Relaxed structures from a DFT study of an adlayer of EtCp on Co/Si-terminated CoSi(100)

They can include metastable forms and reference structures, such as a clean host or a free molecule. Learned potentials proposed many of the starting structures, and made any amorphous part.

A slab (C14Co64H18Si64), relaxed in rev-vdW-DF2 with the first 64 atoms held:
160
Lattice="12.4992 0 0 0 12.4992 0 0 0 27.5" pbc="T T F"
Co 0 2.219 6
Co 6.25 2.219 6
Co 3.125 5.344 6
Co 9.374 5.344 6
Co 0 8.469 6
Co 6.25 8.469 6
Co 3.125 11.594 6
Co 9.374 11.594 6
Si 0.983 0 6.055
Si 7.232 0 6.055
Si 4.107 3.125 6.055
Si 10.357 3.125 6.055
Si 0.983 6.25 6.055
Si 7.232 6.25 6.055
Si 4.107 9.374 6.055
Si 10.357 9.374 6.055
Si 4.687 0.58 6.874
Si 10.937 0.58 6.874
Co 2.468 1.562 6.929
Co 8.718 1.562 6.929
Si 1.562 3.704 6.874
Si 7.812 3.704 6.874
Co 5.593 4.687 6.929
Co 11.842 4.687 6.929
Si 4.687 6.829 6.874
Si 10.937 6.829 6.874
Co 2.468 7.812 6.929
Co 8.718 7.812 6.929
Si 1.562 9.954 6.874
Si 7.812 9.954 6.874
Co 5.593 10.937 6.929
Co 11.842 10.937 6.929
Co 4.687 2.468 8.21
Co 10.937 2.468 8.21
Co 1.562 5.593 8.21
Co 7.812 5.593 8.21
Co 4.687 8.718 8.21
Co 10.937 8.718 8.21
Co 1.562 11.842 8.21
Co 7.812 11.842 8.21
Si 0.58 1.562 8.264
Si 6.829 1.562 8.264
Si 3.704 4.687 8.264
Si 9.954 4.687 8.264
Si 0.58 7.812 8.264
Si 6.829 7.812 8.264
Si 3.704 10.937 8.264
Si 9.954 10.937 8.264
Co 5.344 0 9.138
Co 11.594 0 9.138
Si 3.125 0.983 9.084
Si 9.374 0.983 9.084
Co 2.219 3.125 9.138
Co 8.469 3.125 9.138
Si 0 4.107 9.084
Si 6.25 4.107 9.084
Co 5.344 6.25 9.138
Co 11.594 6.25 9.138
Si 3.125 7.232 9.084
Si 9.374 7.232 9.084
Co 2.219 9.374 9.138
Co 8.469 9.374 9.138
Si 0 10.357 9.084
Si 6.25 10.357 9.084
Co 0.019 2.231 10.428
Co 6.264 2.216 10.42
Co 3.134 5.34 10.421
Co 9.391 5.347 10.422
Co 0.019 8.481 10.428
Co 6.264 8.466 10.42
Co 3.134 11.59 10.421
Co 9.392 11.597 10.422
Si 4.109 3.119 10.489
Si 10.364 3.134 10.485
Si 0.976 6.242 10.5
Si 7.236 6.247 10.492
Si 4.109 9.369 10.489
Si 10.364 9.383 10.485
Si 0.976 12.491 10.501
Si 7.236 12.497 10.492
Si 4.699 0.56 11.296
Si 10.96 0.571 11.33
Co 2.481 1.52 11.322
Co 8.729 1.546 11.296
Si 1.575 3.679 11.309
Si 7.82 3.701 11.296
Co 5.613 4.655 11.305
Si 4.699 6.81 11.296
Si 10.959 6.821 11.329
Co 2.481 7.77 11.322
Co 8.728 7.795 11.296
Si 1.575 9.928 11.309
Si 7.82 9.951 11.296
Co 5.613 10.905 11.305
Co 11.847 4.679 11.375
Co 11.847 10.929 11.375
Co 4.75 2.471 12.595
Co 10.973 2.495 12.579
Co 1.577 5.562 12.607
Co 7.868 5.624 12.618
Co 4.75 8.721 12.595
Co 10.973 8.745 12.579
Co 1.577 11.811 12.607
Co 7.868 11.873 12.618
Si 3.727 4.657 12.826
Si 9.988 4.679 12.831
Si 3.727 10.906 12.826
Si 9.988 10.929 12.831
Si 0.59 1.533 12.86
Si 6.867 1.547 12.851
Si 0.59 7.783 12.86
Si 6.867 7.797 12.851
Si 9.453 0.985 13.437
Co 2.275 3.018 13.4
Co 8.462 3.09 13.399
Co 5.341 6.184 13.399
Si 9.453 7.234 13.437
Co 2.275 9.268 13.4
Co 8.462 9.34 13.399
Co 5.341 12.434 13.399
Si 3.227 0.903 13.455
Si 6.353 4.063 13.46
Co 11.569 6.211 13.547
Si 3.227 7.153 13.455
Si 6.353 10.312 13.46
Co 11.569 12.46 13.547
Si 0.101 3.973 13.594
Si 0.101 10.223 13.594
H 2.418 3.365 15.247
H 2.417 9.613 15.248
C 11.277 5.298 15.439
C 11.276 11.547 15.439
C 12.223 4.142 15.555
H 10.208 5.189 15.624
C 12.222 10.391 15.555
H 10.208 11.439 15.625
C 12.027 0.224 15.686
C 12.026 6.475 15.685
H 11.589 1.195 15.91
H 11.588 7.445 15.909
H 11.855 3.192 15.959
H 3.747 5.373 16.02
H 11.853 9.441 15.959
H 3.747 11.619 16.025
C 0.98 4.712 16.069
C 0.874 6.083 16.064
C 0.98 10.96 16.07
C 0.874 12.331 16.065
H 1.68 0.531 16.287
C 2.189 3.873 16.257
H 1.68 6.783 16.286
C 2.187 10.12 16.258
C 3.45 4.581 16.725
C 3.448 10.825 16.729
H 4.288 3.874 16.805
H 4.286 10.118 16.807
H 1.956 3.004 16.898
H 1.953 9.25 16.898
H 3.293 5.041 17.712
H 3.291 11.285 17.716

A slab (C14Co64H18Si64), relaxed in rev-vdW-DF2 with the first 64 atoms held:
160
Lattice="12.4992 0 0 0 12.4992 0 0 0 27.5" pbc="T T F"
Co 0 2.219 6
Co 6.25 2.219 6
Co 3.125 5.344 6
Co 9.374 5.344 6
Co 0 8.469 6
Co 6.25 8.469 6
Co 3.125 11.594 6
Co 9.374 11.594 6
Si 0.983 0 6.055
Si 7.232 0 6.055
Si 4.107 3.125 6.055
Si 10.357 3.125 6.055
Si 0.983 6.25 6.055
Si 7.232 6.25 6.055
Si 4.107 9.374 6.055
Si 10.357 9.374 6.055
Si 4.687 0.58 6.874
Si 10.937 0.58 6.874
Co 2.468 1.562 6.929
Co 8.718 1.562 6.929
Si 1.562 3.704 6.874
Si 7.812 3.704 6.874
Co 5.593 4.687 6.929
Co 11.842 4.687 6.929
Si 4.687 6.829 6.874
Si 10.937 6.829 6.874
Co 2.468 7.812 6.929
Co 8.718 7.812 6.929
Si 1.562 9.954 6.874
Si 7.812 9.954 6.874
Co 5.593 10.937 6.929
Co 11.842 10.937 6.929
Co 4.687 2.468 8.21
Co 10.937 2.468 8.21
Co 1.562 5.593 8.21
Co 7.812 5.593 8.21
Co 4.687 8.718 8.21
Co 10.937 8.718 8.21
Co 1.562 11.842 8.21
Co 7.812 11.842 8.21
Si 0.58 1.562 8.264
Si 6.829 1.562 8.264
Si 3.704 4.687 8.264
Si 9.954 4.687 8.264
Si 0.58 7.812 8.264
Si 6.829 7.812 8.264
Si 3.704 10.937 8.264
Si 9.954 10.937 8.264
Co 5.344 0 9.138
Co 11.594 0 9.138
Si 3.125 0.983 9.084
Si 9.374 0.983 9.084
Co 2.219 3.125 9.138
Co 8.469 3.125 9.138
Si 0 4.107 9.084
Si 6.25 4.107 9.084
Co 5.344 6.25 9.138
Co 11.594 6.25 9.138
Si 3.125 7.232 9.084
Si 9.374 7.232 9.084
Co 2.219 9.374 9.138
Co 8.469 9.374 9.138
Si 0 10.357 9.084
Si 6.25 10.357 9.084
Co 0.012 2.226 10.428
Co 6.263 2.215 10.42
Co 3.144 5.343 10.422
Co 9.388 5.348 10.42
Co 0.014 8.465 10.42
Co 6.262 8.475 10.428
Co 3.139 11.598 10.42
Co 9.393 11.592 10.422
Si 0.984 -0.001 10.497
Si 7.234 0.01 10.482
Si 4.109 3.111 10.49
Si 10.359 3.126 10.494
Si 7.234 6.249 10.496
Si 0.984 6.259 10.482
Si 4.109 9.375 10.494
Si 10.359 9.361 10.49
Si 4.703 0.551 11.345
Si 10.946 0.573 11.306
Co 2.473 1.53 11.332
Co 8.735 1.539 11.304
Si 1.579 3.7 11.29
Si 7.817 3.691 11.296
Co 5.614 4.658 11.307
Co 11.848 4.682 11.334
Si 4.697 6.822 11.306
Si 10.952 6.8 11.345
Co 2.486 7.788 11.304
Co 8.722 7.78 11.332
Si 1.568 9.94 11.296
Si 7.829 9.949 11.29
Co 5.599 10.931 11.334
Co 11.863 10.908 11.307
Co 4.703 2.442 12.588
Co 10.986 2.487 12.616
Co 1.619 5.632 12.582
Co 7.863 5.6 12.611
Co 4.737 8.736 12.616
Co 10.952 8.692 12.588
Co 1.614 11.85 12.611
Co 7.868 11.882 12.582
Si 3.741 4.67 12.816
Si 9.976 4.68 12.829
Si 3.727 10.93 12.829
Si 9.991 10.92 12.816
Si 0.615 1.537 12.86
Si 6.838 1.529 12.866
Si 0.588 7.779 12.866
Si 6.864 7.786 12.86
Co 2.219 3.11 13.382
Co 8.457 3.07 13.396
Si 0.129 4.039 13.437
Co 5.337 6.186 13.411
Co 2.208 9.319 13.396
Co 8.468 9.359 13.383
Si 6.379 10.289 13.437
Co 11.587 12.436 13.411
Si 9.465 0.951 13.463
Si 6.335 4.036 13.453
Si 3.216 7.2 13.463
Si 0.086 10.285 13.453
Si 3.165 0.942 13.592
Co 11.656 6.102 13.557
Si 9.414 7.192 13.592
Co 5.406 12.352 13.557
H 2.585 3.355 15.304
H 8.838 9.605 15.304
C 10.733 5.912 15.442
C 4.484 12.162 15.442
C 3.337 0.632 15.558
C 9.588 6.881 15.558
C 5.675 0.4 15.671
H 10.604 4.85 15.652
C 11.925 6.648 15.671
H 4.355 11.1 15.653
H 0.401 6.208 15.881
H 6.65 12.46 15.882
H 2.383 0.286 15.975
H 4.625 4.65 15.997
H 8.633 6.536 15.976
H 10.879 10.898 15.999
C 5.304 1.751 16.056
C 3.937 1.882 16.057
C 11.554 7.999 16.056
C 10.188 8.131 16.057
H 6.02 2.54 16.284
C 3.119 3.105 16.281
H 12.271 8.788 16.284
C 9.37 9.354 16.28
C 3.87 4.346 16.74
C 10.122 10.594 16.741
H 3.182 5.192 16.878
H 9.434 11.441 16.878
H 2.28 2.876 16.962
H 8.53 9.126 16.961
H 4.384 4.163 17.695
H 10.634 10.411 17.697

A slab (C21Co64H27Si64), relaxed in rev-vdW-DF2 with the first 64 atoms held:
176
Lattice="12.4992 0 0 0 12.4992 0 0 0 27.5" pbc="T T F"
Co 0 2.219 6
Co 6.25 2.219 6
Co 3.125 5.344 6
Co 9.374 5.344 6
Co 0 8.469 6
Co 6.25 8.469 6
Co 3.125 11.594 6
Co 9.374 11.594 6
Si 0.983 0 6.055
Si 7.232 0 6.055
Si 4.107 3.125 6.055
Si 10.357 3.125 6.055
Si 0.983 6.25 6.055
Si 7.232 6.25 6.055
Si 4.107 9.374 6.055
Si 10.357 9.374 6.055
Si 4.687 0.58 6.874
Si 10.937 0.58 6.874
Co 2.468 1.562 6.929
Co 8.718 1.562 6.929
Si 1.562 3.704 6.874
Si 7.812 3.704 6.874
Co 5.593 4.687 6.929
Co 11.842 4.687 6.929
Si 4.687 6.829 6.874
Si 10.937 6.829 6.874
Co 2.468 7.812 6.929
Co 8.718 7.812 6.929
Si 1.562 9.954 6.874
Si 7.812 9.954 6.874
Co 5.593 10.937 6.929
Co 11.842 10.937 6.929
Co 4.687 2.468 8.21
Co 10.937 2.468 8.21
Co 1.562 5.593 8.21
Co 7.812 5.593 8.21
Co 4.687 8.718 8.21
Co 10.937 8.718 8.21
Co 1.562 11.842 8.21
Co 7.812 11.842 8.21
Si 0.58 1.562 8.264
Si 6.829 1.562 8.264
Si 3.704 4.687 8.264
Si 9.954 4.687 8.264
Si 0.58 7.812 8.264
Si 6.829 7.812 8.264
Si 3.704 10.937 8.264
Si 9.954 10.937 8.264
Co 5.344 0 9.138
Co 11.594 0 9.138
Si 3.125 0.983 9.084
Si 9.374 0.983 9.084
Co 2.219 3.125 9.138
Co 8.469 3.125 9.138
Si 0 4.107 9.084
Si 6.25 4.107 9.084
Co 5.344 6.25 9.138
Co 11.594 6.25 9.138
Si 3.125 7.232 9.084
Si 9.374 7.232 9.084
Co 2.219 9.374 9.138
Co 8.469 9.374 9.138
Si 0 10.357 9.084
Si 6.25 10.357 9.084
Co 0.019 2.235 10.427
Co 6.259 2.232 10.423
Co 3.153 5.346 10.422
Co 9.395 5.348 10.42
Co 0.01 8.46 10.418
Co 6.262 8.463 10.419
Co 3.139 11.606 10.423
Co 9.388 11.591 10.417
Si 0.984 0.01 10.484
Si 7.235 0.003 10.482
Si 4.108 3.125 10.508
Si 10.364 3.13 10.496
Si 0.991 6.253 10.483
Si 7.232 6.251 10.493
Si 4.104 9.359 10.483
Si 10.354 9.356 10.49
Si 4.705 0.562 11.303
Si 10.945 0.575 11.295
Co 8.739 1.532 11.299
Si 1.605 3.69 11.33
Si 7.827 3.688 11.297
Co 11.86 4.689 11.338
Si 4.699 6.796 11.349
Si 10.953 6.803 11.346
Co 2.468 7.786 11.323
Co 8.72 7.778 11.328
Si 1.558 9.945 11.285
Si 7.819 9.945 11.285
Co 5.601 10.904 11.299
Co 11.845 10.909 11.291
Co 2.477 1.548 11.371
Co 5.604 4.674 11.361
Co 4.707 2.433 12.619
Co 10.998 2.492 12.62
Co 1.632 5.615 12.582
Co 7.876 5.593 12.592
Co 4.698 8.696 12.576
Co 10.945 8.693 12.591
Co 1.588 11.86 12.575
Co 7.869 11.874 12.587
Si 0.616 1.54 12.823
Si 6.855 1.537 12.847
Si 9.988 4.686 12.837
Si 3.722 10.921 12.816
Si 9.987 10.914 12.824
Si 3.727 4.652 12.868
Si 0.586 7.779 12.866
Si 6.838 7.773 12.857
Co 8.48 3.057 13.392
Si 0.128 4.054 13.436
Co 2.183 9.364 13.372
Co 8.445 9.361 13.374
Si 0.068 10.3 13.428
Si 6.34 10.273 13.421
Co 5.399 12.386 13.398
Co 11.588 12.442 13.391
Si 9.48 0.937 13.453
Si 6.372 4.014 13.471
Si 3.226 0.834 13.57
Co 2.214 3.055 13.571
Co 5.407 6.112 13.552
Co 11.66 6.107 13.567
Si 3.152 7.217 13.573
Si 9.398 7.202 13.587
H 5.458 0.021 15.274
H 8.835 9.609 15.326
C 1.865 2.039 15.432
C 10.72 5.908 15.435
C 4.497 6.033 15.444
H 2.441 9.622 15.384
C 2.778 0.854 15.518
H 0.787 1.944 15.568
C 5.695 6.76 15.645
C 9.582 6.885 15.552
C 3.359 7.002 15.553
H 10.582 4.848 15.652
H 4.367 4.979 15.652
C 11.916 6.637 15.666
C 2.625 3.179 15.793
H 2.371 12.377 15.805
H 0.377 6.179 15.901
H 6.658 6.303 15.863
H 2.2 4.15 16.043
H 8.64 6.538 15.995
H 2.418 6.671 16.009
C 5.336 8.123 15.998
C 3.973 8.263 16.001
H 10.897 10.888 15.999
C 4.02 1.356 16.123
H 6.787 2.014 16.095
C 11.553 7.991 16.054
C 10.189 8.13 16.058
C 3.936 2.723 16.22
H 6.051 8.923 16.197
C 3.181 9.505 16.229
H 3.835 10.389 16.172
C 5.228 0.509 16.291
H 12.27 8.781 16.277
C 9.379 9.356 16.293
H 4.75 3.364 16.558
C 10.146 10.589 16.749
H 7.325 0.496 16.843
C 6.488 1.206 16.781
H 9.468 11.442 16.895
H 5.001 12.123 16.913
H 8.552 9.128 16.991
C 2.384 9.508 17.539
H 1.734 8.624 17.612
H 1.751 10.405 17.614
H 10.668 10.398 17.699
H 6.332 1.641 17.78
H 3.066 9.495 18.402

A slab (C21Co64H27Si64), relaxed in rev-vdW-DF2 with the first 64 atoms held:
176
Lattice="12.4992 0 0 0 12.4992 0 0 0 27.5" pbc="T T F"
Co 0 2.219 6
Co 6.25 2.219 6
Co 3.125 5.344 6
Co 9.374 5.344 6
Co 0 8.469 6
Co 6.25 8.469 6
Co 3.125 11.594 6
Co 9.374 11.594 6
Si 0.983 0 6.055
Si 7.232 0 6.055
Si 4.107 3.125 6.055
Si 10.357 3.125 6.055
Si 0.983 6.25 6.055
Si 7.232 6.25 6.055
Si 4.107 9.374 6.055
Si 10.357 9.374 6.055
Si 4.687 0.58 6.874
Si 10.937 0.58 6.874
Co 2.468 1.562 6.929
Co 8.718 1.562 6.929
Si 1.562 3.704 6.874
Si 7.812 3.704 6.874
Co 5.593 4.687 6.929
Co 11.842 4.687 6.929
Si 4.687 6.829 6.874
Si 10.937 6.829 6.874
Co 2.468 7.812 6.929
Co 8.718 7.812 6.929
Si 1.562 9.954 6.874
Si 7.812 9.954 6.874
Co 5.593 10.937 6.929
Co 11.842 10.937 6.929
Co 4.687 2.468 8.21
Co 10.937 2.468 8.21
Co 1.562 5.593 8.21
Co 7.812 5.593 8.21
Co 4.687 8.718 8.21
Co 10.937 8.718 8.21
Co 1.562 11.842 8.21
Co 7.812 11.842 8.21
Si 0.58 1.562 8.264
Si 6.829 1.562 8.264
Si 3.704 4.687 8.264
Si 9.954 4.687 8.264
Si 0.58 7.812 8.264
Si 6.829 7.812 8.264
Si 3.704 10.937 8.264
Si 9.954 10.937 8.264
Co 5.344 0 9.138
Co 11.594 0 9.138
Si 3.125 0.983 9.084
Si 9.374 0.983 9.084
Co 2.219 3.125 9.138
Co 8.469 3.125 9.138
Si 0 4.107 9.084
Si 6.25 4.107 9.084
Co 5.344 6.25 9.138
Co 11.594 6.25 9.138
Si 3.125 7.232 9.084
Si 9.374 7.232 9.084
Co 2.219 9.374 9.138
Co 8.469 9.374 9.138
Si 0 10.357 9.084
Si 6.25 10.357 9.084
Co 0.015 2.23 10.427
Co 6.263 2.217 10.419
Co 3.133 5.339 10.422
Co 9.392 5.36 10.424
Co 0.028 8.481 10.424
Co 6.271 8.471 10.418
Co 3.133 11.59 10.42
Co 9.39 11.594 10.415
Si 4.108 3.122 10.492
Si 10.36 3.132 10.483
Si 0.98 6.239 10.503
Si 7.238 6.256 10.492
Si 4.109 9.37 10.486
Si 10.368 9.386 10.474
Si 0.974 12.488 10.501
Si 7.232 12.49 10.491
Si 4.695 0.568 11.286
Si 10.95 0.564 11.326
Co 2.475 1.52 11.318
Co 8.719 1.545 11.291
Si 1.574 3.677 11.309
Si 7.819 3.705 11.296
Co 5.613 4.66 11.306
Si 4.7 6.803 11.297
Si 10.974 6.819 11.319
Co 2.483 7.769 11.324
Co 8.724 7.823 11.323
Si 1.58 9.926 11.313
Si 7.822 9.941 11.325
Co 5.604 10.898 11.32
Co 11.848 4.674 11.372
Co 11.85 10.923 11.369
Co 4.747 2.486 12.6
Co 10.957 2.483 12.574
Co 1.576 5.556 12.614
Co 7.872 5.635 12.614
Co 4.746 8.707 12.572
Co 10.992 8.739 12.557
Co 1.574 11.81 12.609
Co 7.835 11.83 12.595
Si 3.724 4.656 12.844
Si 9.989 4.673 12.824
Si 6.86 7.821 12.846
Si 3.724 10.909 12.834
Si 9.975 10.904 12.803
Si 0.577 1.526 12.856
Si 6.876 1.537 12.873
Si 0.6 7.783 12.873
Si 3.226 0.902 13.441
Si 9.424 0.959 13.427
Co 2.262 3.01 13.402
Co 8.463 3.091 13.395
Si 6.36 4.067 13.449
Co 5.345 6.184 13.41
Si 9.486 7.21 13.418
Co 2.279 9.268 13.408
Co 5.333 12.46 13.36
Co 11.575 6.207 13.542
Si 3.23 7.154 13.459
Co 11.555 12.45 13.532
Si 0.085 3.962 13.586
Co 8.524 9.293 13.55
Si 0.102 10.224 13.594
Si 6.283 10.293 13.59
H 2.317 3.238 15.267
H 2.493 9.674 15.33
C 11.255 5.299 15.421
C 7.963 10.125 15.389
C 11.288 11.568 15.429
C 12.158 4.112 15.541
C 6.468 10.023 15.546
H 8.453 11.089 15.495
H 10.185 5.218 15.609
H 8.194 6.052 15.64
C 12.216 10.402 15.56
H 10.226 11.479 15.641
C 12.047 0.239 15.67
C 12.043 6.448 15.687
C 8.528 8.859 15.68
H 11.615 1.214 15.884
H 11.747 3.17 15.921
H 11.642 7.434 15.915
H 5.769 5.715 16.019
C 6.255 8.646 16.031
H 9.567 8.706 15.98
H 11.838 9.457 15.966
C 0.921 4.63 16.085
H 3.66 5.211 16.102
C 0.868 6.005 16.087
C 7.442 7.97 16.106
H 5.975 10.839 16.089
C 0.967 10.961 16.091
C 0.882 12.332 16.073
H 5.27 8.219 16.221
H 1.693 0.523 16.308
C 2.088 3.739 16.281
H 1.697 6.674 16.321
C 2.157 10.114 16.336
H 3.74 11.604 16.301
C 7.699 6.554 16.499
H 4.188 3.675 16.822
C 3.36 4.397 16.778
H 1.809 2.869 16.902
C 6.463 5.759 16.877
H 1.873 9.218 16.917
C 3.338 10.829 16.975
H 6.719 4.724 17.145
H 4.146 10.127 17.215
H 8.445 6.538 17.316
H 5.925 6.214 17.724
H 3.216 4.821 17.784
H 3.026 11.321 17.909

A slab (C21Co64H27Si64), relaxed in rev-vdW-DF2 with the first 64 atoms held:
176
Lattice="12.4992 0 0 0 12.4992 0 0 0 27.5" pbc="T T F"
Co 0 2.219 6
Co 6.25 2.219 6
Co 3.125 5.344 6
Co 9.374 5.344 6
Co 0 8.469 6
Co 6.25 8.469 6
Co 3.125 11.594 6
Co 9.374 11.594 6
Si 0.983 0 6.055
Si 7.232 0 6.055
Si 4.107 3.125 6.055
Si 10.357 3.125 6.055
Si 0.983 6.25 6.055
Si 7.232 6.25 6.055
Si 4.107 9.374 6.055
Si 10.357 9.374 6.055
Si 4.687 0.58 6.874
Si 10.937 0.58 6.874
Co 2.468 1.562 6.929
Co 8.718 1.562 6.929
Si 1.562 3.704 6.874
Si 7.812 3.704 6.874
Co 5.593 4.687 6.929
Co 11.842 4.687 6.929
Si 4.687 6.829 6.874
Si 10.937 6.829 6.874
Co 2.468 7.812 6.929
Co 8.718 7.812 6.929
Si 1.562 9.954 6.874
Si 7.812 9.954 6.874
Co 5.593 10.937 6.929
Co 11.842 10.937 6.929
Co 4.687 2.468 8.21
Co 10.937 2.468 8.21
Co 1.562 5.593 8.21
Co 7.812 5.593 8.21
Co 4.687 8.718 8.21
Co 10.937 8.718 8.21
Co 1.562 11.842 8.21
Co 7.812 11.842 8.21
Si 0.58 1.562 8.264
Si 6.829 1.562 8.264
Si 3.704 4.687 8.264
Si 9.954 4.687 8.264
Si 0.58 7.812 8.264
Si 6.829 7.812 8.264
Si 3.704 10.937 8.264
Si 9.954 10.937 8.264
Co 5.344 0 9.138
Co 11.594 0 9.138
Si 3.125 0.983 9.084
Si 9.374 0.983 9.084
Co 2.219 3.125 9.138
Co 8.469 3.125 9.138
Si 0 4.107 9.084
Si 6.25 4.107 9.084
Co 5.344 6.25 9.138
Co 11.594 6.25 9.138
Si 3.125 7.232 9.084
Si 9.374 7.232 9.084
Co 2.219 9.374 9.138
Co 8.469 9.374 9.138
Si 0 10.357 9.084
Si 6.25 10.357 9.084
Co 0.019 2.235 10.427
Co 6.259 2.232 10.423
Co 3.153 5.346 10.422
Co 9.395 5.348 10.42
Co 0.01 8.46 10.417
Co 6.262 8.463 10.419
Co 3.139 11.606 10.423
Co 9.388 11.591 10.417
Si 0.984 0.01 10.484
Si 7.235 0.003 10.482
Si 4.108 3.125 10.508
Si 10.364 3.13 10.496
Si 0.991 6.254 10.483
Si 7.232 6.251 10.493
Si 4.104 9.359 10.483
Si 10.354 9.356 10.489
Si 4.705 0.562 11.303
Si 10.945 0.575 11.295
Co 8.739 1.533 11.299
Si 1.604 3.69 11.33
Si 7.827 3.688 11.297
Co 11.86 4.689 11.338
Si 4.7 6.796 11.348
Si 10.953 6.803 11.346
Co 2.468 7.786 11.323
Co 8.72 7.779 11.327
Si 1.558 9.945 11.285
Si 7.82 9.945 11.285
Co 5.601 10.904 11.299
Co 11.845 10.909 11.291
Co 2.477 1.548 11.371
Co 5.604 4.675 11.361
Co 4.707 2.433 12.618
Co 10.998 2.492 12.62
Co 1.632 5.616 12.581
Co 7.876 5.593 12.592
Co 4.698 8.697 12.576
Co 10.946 8.693 12.59
Co 1.589 11.86 12.575
Co 7.869 11.874 12.587
Si 0.616 1.54 12.823
Si 6.856 1.538 12.846
Si 9.988 4.686 12.837
Si 3.722 10.922 12.816
Si 9.987 10.915 12.823
Si 3.727 4.652 12.867
Si 0.586 7.779 12.866
Si 6.838 7.773 12.856
Co 8.48 3.057 13.392
Si 0.128 4.054 13.436
Co 2.184 9.364 13.372
Co 8.445 9.361 13.373
Si 0.069 10.3 13.428
Si 6.34 10.274 13.421
Co 5.4 12.387 13.398
Co 11.588 12.442 13.39
Si 9.48 0.937 13.453
Si 6.372 4.014 13.471
Si 3.227 0.834 13.57
Co 2.214 3.055 13.571
Co 5.407 6.112 13.551
Co 11.661 6.107 13.566
Si 3.153 7.217 13.572
Si 9.398 7.202 13.587
H 5.462 0.026 15.274
H 8.84 9.612 15.323
C 1.865 2.04 15.432
C 10.72 5.908 15.435
C 4.497 6.035 15.444
H 2.442 9.626 15.378
C 2.78 0.856 15.518
H 0.788 1.944 15.568
C 5.695 6.762 15.645
C 9.583 6.887 15.552
C 3.359 7.003 15.552
H 10.581 4.849 15.651
H 4.367 4.981 15.651
C 11.917 6.636 15.665
C 2.625 3.181 15.792
H 2.373 12.379 15.806
H 0.378 6.177 15.9
H 6.658 6.306 15.863
H 2.2 4.152 16.042
H 8.642 6.543 15.997
H 2.418 6.673 16.008
C 5.336 8.125 15.997
C 3.971 8.265 15.999
H 10.905 10.889 15.99
C 4.022 1.359 16.122
H 6.785 2.023 16.094
C 11.557 7.991 16.052
C 10.193 8.132 16.056
C 3.936 2.726 16.219
H 6.05 8.926 16.196
C 3.181 9.508 16.225
H 3.835 10.392 16.166
C 5.231 0.514 16.291
H 12.275 8.78 16.274
C 9.385 9.36 16.29
H 4.75 3.368 16.557
C 10.154 10.593 16.742
H 7.329 0.506 16.839
C 6.489 1.213 16.779
H 9.477 11.447 16.887
H 5.005 12.128 16.913
H 8.558 9.135 16.989
C 2.381 9.514 17.532
H 1.73 8.631 17.607
H 1.748 10.413 17.603
H 10.677 10.403 17.692
H 6.334 1.646 17.779
H 3.061 9.504 18.397
